Relaxed structures: InAs/In0.75Al0.25P on AlAs0.5Sb0.5(001)

Each layer is strained to the substrate's lattice, and an alloy is one quasirandom cell.

Bulk In0.75Al0.25P, strained in its (001) plane (4 Al, 12 In and 16 P atoms), relaxed in r2SCAN+rVV10:
32
Lattice="8.3651 0 0 0 8.3651 0 0 0 11.2311" pbc="T T T"
In 4.199 0.02 0.675
In 8.347 0.021 0.664
Al 4.201 4.166 0.682
In 8.348 4.163 0.667
P 2.204 4.17 2.014
P 6.163 4.183 2.044
P 2.099 0.007 2.101
P 6.266 8.364 2.131
In 2.151 2.109 3.531
In 6.216 2.111 3.539
In 2.153 6.252 3.538
In 6.22 6.253 3.545
P 0.001 2.1 4.888
P 8.36 6.265 4.919
P 4.181 2.091 5.094
P 4.198 6.273 5.123
In 8.343 0.018 6.349
Al 4.198 4.164 6.349
In 8.343 4.166 6.343
Al 4.197 0.018 6.359
P 2.192 4.181 7.628
P 2.201 0.001 7.661
P 6.156 0.103 7.748
P 6.167 4.08 7.717
In 2.144 2.109 9.1
Al 6.219 2.111 9.098
In 2.149 6.256 9.097
In 6.22 6.257 9.094
P 8.262 2.094 10.381
P 4.287 2.196 10.53
P 0.001 6.274 10.468
P 4.185 6.171 10.62

A superlattice of the two layers (5 Al, 24 As, 43 In and 24 P atoms), relaxed in r2SCAN:
96
Lattice="8.3651 0 0 0 8.3651 0 0 0 35.673" pbc="T T T"
In 0.006 4.186 0.838
In 4.178 4.186 0.848
In 0.006 8.36 0.799
In 4.178 8.361 0.837
As 2.089 4.184 2.406
As 6.277 4.185 2.396
As 2.081 8.363 2.388
As 6.285 8.362 2.378
In 6.279 2.087 3.947
In 2.088 2.087 3.955
In 2.088 6.278 3.957
In 6.279 6.278 3.951
As 4.186 2.089 5.511
As 8.364 2.09 5.52
As 4.185 6.276 5.513
As 8.364 6.275 5.522
In 0 0 7.082
In 4.184 0 7.077
In 0 4.182 7.082
In 4.184 4.182 7.076
As 2.093 0 8.641
As 6.273 0 8.642
As 2.092 4.183 8.645
As 6.274 4.183 8.646
In 2.09 2.088 10.206
In 6.276 2.088 10.207
In 2.09 6.277 10.207
In 6.276 6.277 10.207
As 0.001 2.081 11.775
As 4.183 2.087 11.766
As 0 6.285 11.776
As 4.183 6.278 11.767
In 4.183 0.001 13.336
In 0 4.182 13.321
In 4.183 4.182 13.32
In 0 0.001 13.362
As 2.107 0 14.919
As 6.259 0.001 14.922
As 2.091 4.183 14.877
As 6.275 4.182 14.88
In 2.114 2.111 16.462
In 6.253 2.111 16.467
In 2.113 6.255 16.461
In 6.252 6.254 16.464
As 0.004 2.09 17.996
As 0.002 6.275 17.989
As 4.18 2.203 18.066
As 4.181 6.163 18.06
In 0.003 4.186 19.545
Al 4.18 4.187 19.523
In 0.004 8.362 19.55
In 4.18 8.362 19.492
P 2.215 4.195 20.892
P 6.15 4.187 20.875
P 2.119 8.352 20.977
P 6.248 8.36 20.961
In 2.159 2.108 22.378
In 6.206 2.109 22.371
In 2.162 6.255 22.425
In 6.21 6.255 22.388
P 8.362 2.102 23.719
P 8.349 6.265 23.767
P 4.185 2.092 23.941
P 4.209 6.273 23.987
Al 4.2 0.021 25.204
In 8.339 0.022 25.186
Al 4.201 4.162 25.196
In 8.339 4.162 25.184
P 2.201 0.001 26.495
P 2.192 4.18 26.464
P 6.154 0.104 26.588
P 6.165 4.078 26.559
In 2.148 2.108 27.931
Al 6.215 2.11 27.93
In 2.153 6.256 27.929
In 6.215 6.257 27.927
P 8.261 2.092 29.192
P 0 6.275 29.285
P 4.289 2.193 29.367
P 4.186 6.173 29.462
In 8.343 0.025 30.699
Al 4.204 4.162 30.749
In 8.344 4.159 30.698
In 4.203 0.023 30.752
P 2.185 4.158 32.048
P 2.077 0.019 32.146
P 6.18 4.177 32.096
P 6.287 0.003 32.195
In 2.106 6.247 33.545
In 2.105 2.115 33.585
In 6.262 2.116 33.604
In 6.263 6.247 33.593
P 0.006 2.113 35.035
P 0.014 6.251 35.017
P 4.17 6.269 35.048
P 4.178 2.095 35.067
